Relaxed structures: P4/nmm LiOH(001) on I41/amd TiO2(112)

5 cells of LiOH(001) on 2 of TiO2(112), with [2-10] along [3-1-1]; the film is strained by −1.5% and −3.4% in the plane and +2.3% along its normal. The learned potential PET-MAD placed the film on the substrate, for up to three pairs of terminations. DFT then relaxed up to 6 Å on each side of the interface, with the rest of the substrate held and the rest of the film rigid, and the same atoms of each slab alone.

The interface (50 H, 50 Li, 114 O and 32 Ti atoms), relaxed in r2SCAN+rVV10:
246
Lattice="5.3533 5.4594 0 -5.3533 5.4594 0 0 0 53.76" pbc="T T F"
O -0.078 2.22 6.752
O -1.263 4.95 6.753
O 4.09 4.95 6.753
O -0.078 7.679 6.752
Ti -0.217 3.733 7.739
Ti -1.125 6.464 7.739
Ti 4.228 6.464 7.739
Ti -0.217 9.193 7.739
O 0.067 0.151 8.732
O -1.406 2.88 8.734
O 0.067 5.61 8.732
O -1.406 8.339 8.734
O 1.334 3.515 8.996
O -2.674 6.245 8.994
O 2.679 6.245 8.994
O 1.334 8.975 8.996
Ti -3.934 5.182 10.018
Ti 1.419 5.182 10.018
Ti -2.759 7.912 10.021
Ti 2.595 7.912 10.021
O 1.326 1.464 10.987
O -2.665 4.193 10.988
O 2.688 4.193 10.988
O 1.326 6.923 10.987
O -1.363 2.121 11.371
O 0.023 4.851 11.37
O -1.363 7.58 11.371
O 0.023 10.311 11.37
Ti 0 1.102 12.333
Ti -1.338 3.832 12.333
Ti 0 6.561 12.333
Ti -1.338 9.291 12.333
O 0 2.831 13.305
O -1.338 5.561 13.305
O 4.015 5.561 13.305
O 0 8.291 13.305
O -2.677 3.52 13.693
O 2.677 3.52 13.693
O -4.015 6.25 13.693
O 1.338 6.25 13.693
Ti 1.338 2.519 14.666
Ti -2.677 5.249 14.666
Ti 2.677 5.249 14.666
Ti 1.338 7.979 14.666
O -4.015 4.249 15.638
O 1.338 4.249 15.638
O -2.677 6.979 15.638
O 2.677 6.978 15.638
O 0 2.208 16.026
O -1.338 4.937 16.026
O 4.015 4.937 16.026
O 0 7.667 16.026
Ti 0 3.937 16.998
Ti -1.338 6.667 16.998
Ti 4.015 6.667 16.998
Ti 0 9.396 16.998
O 0 0.207 17.971
O -1.338 2.937 17.971
O 0 5.666 17.971
O -1.338 8.396 17.971
O 1.338 3.625 18.358
O -2.677 6.355 18.358
O 2.677 6.355 18.358
O 1.338 9.084 18.358
Ti -4.015 5.354 19.331
Ti 1.338 5.354 19.331
Ti -2.677 8.084 19.331
Ti 2.677 8.084 19.331
O 1.315 1.614 20.3
O -2.65 4.343 20.296
O 2.704 4.344 20.295
O 1.312 7.073 20.296
O -1.347 2.268 20.686
O 0.009 4.998 20.685
O -1.345 7.729 20.682
O 0.011 10.458 20.684
Ti -1.275 9.477 21.649
Ti -0.06 1.291 21.652
Ti -1.277 4.019 21.652
Ti -0.062 6.748 21.651
O -0.026 2.938 22.703
O -1.314 5.668 22.701
O 4.043 5.665 22.701
O -0.028 8.398 22.703
O -2.654 3.595 22.911
O 2.7 3.588 22.902
O -4.045 6.318 22.92
O 1.311 6.322 22.907
Ti 1.531 2.756 23.938
Ti -2.862 5.49 23.943
Ti 2.491 5.488 23.93
Ti 1.526 8.219 23.938
O -3.928 4.281 24.921
O 1.434 4.285 24.907
O -2.75 7.016 24.908
O 2.598 7.015 24.899
H 5.237 5.372 26.647
H -1.717 7.604 26.649
H 0.865 3.666 26.721
H 1.925 6.654 26.737
H -2.904 4.285 26.766
O 0.712 3.361 27.617
O 5 5.49 27.568
O -1.489 7.698 27.576
O -2.587 4.402 27.663
O 1.75 6.598 27.678
Li 0.177 1.705 28.363
Li -0.931 3.876 28.445
Li -2.037 6.057 28.449
Li 0.109 7.136 28.442
Li -0.928 9.316 28.402
Li 2.294 2.804 28.543
Li 3.4 6.053 28.475
Li -4.164 4.955 28.633
Li 1.225 4.986 28.564
Li 2.276 8.216 28.587
O -1.403 2.224 29.341
O 2.872 4.433 29.381
O -0.432 5.517 29.354
O -3.621 6.628 29.384
O 0.623 8.754 29.397
H -1.317 2.204 30.297
H 2.943 4.443 30.338
H -0.488 5.529 30.312
H -3.657 6.669 30.342
H 0.514 8.69 30.349
H 0.663 3.337 30.886
H -2.57 4.374 30.886
H 4.954 5.483 30.885
H 1.732 6.579 30.886
H -1.515 7.651 30.886
O 0.659 3.303 31.846
O -2.553 4.395 31.846
O 4.941 5.487 31.846
O 1.73 6.579 31.846
O -1.482 7.671 31.846
Li 0.124 1.666 32.71
Li 2.264 2.756 32.736
Li -0.948 3.848 32.736
Li -4.16 4.94 32.736
Li 1.194 4.942 32.71
Li -2.018 6.034 32.71
Li 3.335 6.032 32.736
Li 0.123 7.123 32.736
Li 2.265 8.218 32.71
Li -0.947 9.31 32.71
O -1.483 2.211 33.6
O 2.8 4.394 33.6
O -0.412 5.486 33.6
O -3.624 6.578 33.6
O 0.658 8.762 33.6
H -1.482 2.211 34.564
H 2.801 4.395 34.564
H -0.411 5.487 34.564
H -3.623 6.579 34.564
H 0.659 8.762 34.564
H 0.66 3.304 35.062
H -2.552 4.396 35.062
H 4.942 5.488 35.062
H 1.73 6.58 35.062
H -1.481 7.672 35.062
O 0.659 3.303 36.026
O -2.553 4.395 36.026
O 4.941 5.487 36.026
O 1.73 6.579 36.026
O -1.482 7.671 36.026
Li 0.124 1.666 36.89
Li 2.264 2.756 36.916
Li -0.948 3.848 36.916
Li -4.16 4.94 36.916
Li 1.194 4.942 36.89
Li -2.018 6.034 36.89
Li 3.335 6.032 36.916
Li 0.123 7.123 36.916
Li 2.265 8.218 36.89
Li -0.947 9.31 36.89
O -1.483 2.211 37.781
O 2.8 4.394 37.781
O -0.412 5.486 37.781
O -3.624 6.578 37.781
O 0.658 8.762 37.781
H -1.482 2.211 38.745
H 2.801 4.395 38.745
H -0.411 5.487 38.745
H -3.623 6.579 38.745
H 0.659 8.762 38.745
H 0.66 3.304 39.242
H -2.552 4.396 39.242
H 4.942 5.488 39.242
H 1.73 6.58 39.242
H -1.481 7.672 39.242
O 0.659 3.303 40.206
O -2.553 4.395 40.206
O 4.941 5.487 40.206
O 1.73 6.579 40.206
O -1.482 7.671 40.206
Li 0.124 1.666 41.07
Li 2.264 2.756 41.096
Li -0.948 3.848 41.096
Li -4.16 4.94 41.096
Li 1.194 4.942 41.07
Li -2.018 6.034 41.07
Li 3.335 6.032 41.096
Li 0.123 7.123 41.096
Li 2.265 8.218 41.07
Li -0.947 9.31 41.07
O -1.483 2.211 41.961
O 2.8 4.394 41.961
O -0.412 5.486 41.961
O -3.624 6.578 41.961
O 0.658 8.762 41.961
H -1.489 2.205 42.92
H 2.793 4.389 42.92
H -0.418 5.481 42.92
H -3.63 6.572 42.92
H 0.652 8.756 42.92
H 0.644 3.307 43.42
H -2.568 4.399 43.42
H 4.926 5.491 43.42
H 1.714 6.583 43.42
H -1.498 7.675 43.42
O 0.655 3.315 44.379
O -2.557 4.407 44.379
O 4.938 5.498 44.379
O 1.726 6.59 44.379
O -1.486 7.682 44.379
Li 0.119 1.677 45.242
Li 1.189 4.953 45.242
Li -2.022 6.045 45.242
Li 2.26 8.229 45.242
Li -0.952 9.321 45.242
Li 2.259 2.767 45.273
Li -0.953 3.859 45.273
Li -4.165 4.951 45.273
Li 3.329 6.043 45.273
Li 0.117 7.135 45.273
O -1.487 2.221 46.13
O 2.796 4.405 46.13
O -0.416 5.497 46.13
O -3.628 6.588 46.13
O 0.654 8.772 46.13
H -1.488 2.214 47.086
H 2.795 4.398 47.086
H -0.417 5.49 47.086
H -3.629 6.582 47.086
H 0.654 8.765 47.086

The strained slab of P4/nmm LiOH(001) alone (50 H, 50 Li and 50 O atoms), relaxed in r2SCAN+rVV10:
150
Lattice="5.3533 5.4594 0 -5.3533 5.4594 0 0 0 33.6" pbc="T T F"
H 0.666 3.298 6.616
H -2.559 4.385 6.618
H 4.946 5.476 6.617
H 1.732 6.57 6.618
H -1.483 7.66 6.617
O 0.663 3.3 7.572
O -2.552 4.391 7.574
O 4.945 5.482 7.572
O 1.732 6.575 7.574
O -1.48 7.666 7.573
Li 0.126 1.663 8.427
Li 1.197 4.938 8.431
Li -2.017 6.029 8.43
Li 2.266 8.214 8.432
Li -0.945 9.305 8.429
Li 2.267 2.756 8.463
Li -0.945 3.848 8.459
Li -4.157 4.939 8.465
Li 3.339 6.032 8.461
Li 0.125 7.123 8.461
O -1.477 2.21 9.323
O 2.805 4.393 9.324
O -0.409 5.484 9.323
O -3.621 6.577 9.324
O 0.662 8.76 9.325
H -1.49 2.202 10.282
H 2.791 4.385 10.284
H -0.425 5.475 10.283
H -3.638 6.57 10.284
H 0.644 8.749 10.285
H 0.654 3.298 10.784
H -2.56 4.388 10.784
H 4.936 5.48 10.784
H 1.724 6.572 10.784
H -1.489 7.663 10.784
O 0.663 3.303 11.744
O -2.549 4.395 11.744
O 4.946 5.487 11.744
O 1.734 6.579 11.744
O -1.478 7.67 11.744
Li 0.128 1.666 12.608
Li 2.268 2.755 12.634
Li -0.944 3.847 12.634
Li -4.155 4.939 12.634
Li 1.198 4.941 12.608
Li -2.014 6.033 12.608
Li 3.339 6.031 12.634
Li 0.127 7.123 12.634
Li 2.269 8.217 12.608
Li -0.943 9.309 12.608
O -1.479 2.21 13.498
O 2.804 4.394 13.498
O -0.408 5.486 13.498
O -3.62 6.577 13.498
O 0.662 8.761 13.498
H -1.478 2.211 14.462
H 2.805 4.394 14.462
H -0.407 5.486 14.462
H -3.619 6.578 14.462
H 0.663 8.762 14.462
H 0.664 3.304 14.96
H -2.548 4.395 14.96
H 4.946 5.487 14.96
H 1.734 6.579 14.96
H -1.477 7.671 14.96
O 0.663 3.303 15.924
O -2.549 4.395 15.924
O 4.946 5.487 15.924
O 1.734 6.579 15.924
O -1.478 7.67 15.924
Li 0.128 1.666 16.788
Li 2.268 2.755 16.814
Li -0.944 3.847 16.814
Li -4.155 4.939 16.814
Li 1.198 4.941 16.788
Li -2.014 6.033 16.788
Li 3.339 6.031 16.814
Li 0.127 7.123 16.814
Li 2.269 8.217 16.788
Li -0.943 9.309 16.788
O -1.479 2.21 17.678
O 2.804 4.394 17.678
O -0.408 5.486 17.678
O -3.62 6.577 17.678
O 0.662 8.761 17.678
H -1.478 2.211 18.642
H 2.805 4.394 18.642
H -0.407 5.486 18.642
H -3.619 6.578 18.642
H 0.663 8.762 18.642
H 0.664 3.304 19.14
H -2.548 4.395 19.14
H 4.946 5.487 19.14
H 1.734 6.579 19.14
H -1.477 7.671 19.14
O 0.663 3.303 20.104
O -2.549 4.395 20.104
O 4.946 5.487 20.104
O 1.734 6.579 20.104
O -1.478 7.67 20.104
Li 0.128 1.666 20.968
Li 2.268 2.755 20.994
Li -0.944 3.847 20.994
Li -4.155 4.939 20.994
Li 1.198 4.941 20.968
Li -2.014 6.033 20.968
Li 3.339 6.031 20.994
Li 0.127 7.123 20.994
Li 2.269 8.217 20.968
Li -0.943 9.309 20.968
O -1.479 2.21 21.859
O 2.804 4.394 21.859
O -0.408 5.486 21.859
O -3.62 6.577 21.859
O 0.662 8.761 21.859
H -1.485 2.204 22.818
H 2.797 4.388 22.818
H -0.414 5.48 22.818
H -3.626 6.572 22.818
H 0.656 8.756 22.818
H 0.648 3.306 23.318
H -2.564 4.398 23.318
H 4.93 5.49 23.318
H 1.718 6.582 23.318
H -1.494 7.674 23.318
O 0.659 3.314 24.277
O -2.553 4.406 24.277
O 4.942 5.498 24.277
O 1.73 6.59 24.277
O -1.482 7.681 24.277
Li 0.123 1.677 25.14
Li 1.194 4.952 25.14
Li -2.018 6.044 25.14
Li 2.264 8.228 25.14
Li -0.948 9.32 25.14
Li 2.263 2.767 25.171
Li -0.949 3.858 25.171
Li -4.161 4.95 25.171
Li 3.333 6.042 25.171
Li 0.122 7.134 25.171
O -1.483 2.22 26.029
O 2.8 4.404 26.029
O -0.412 5.496 26.029
O -3.624 6.588 26.029
O 0.659 8.772 26.029
H -1.484 2.213 26.984
H 2.799 4.397 26.984
H -0.413 5.489 26.984
H -3.625 6.581 26.984
H 0.657 8.765 26.984
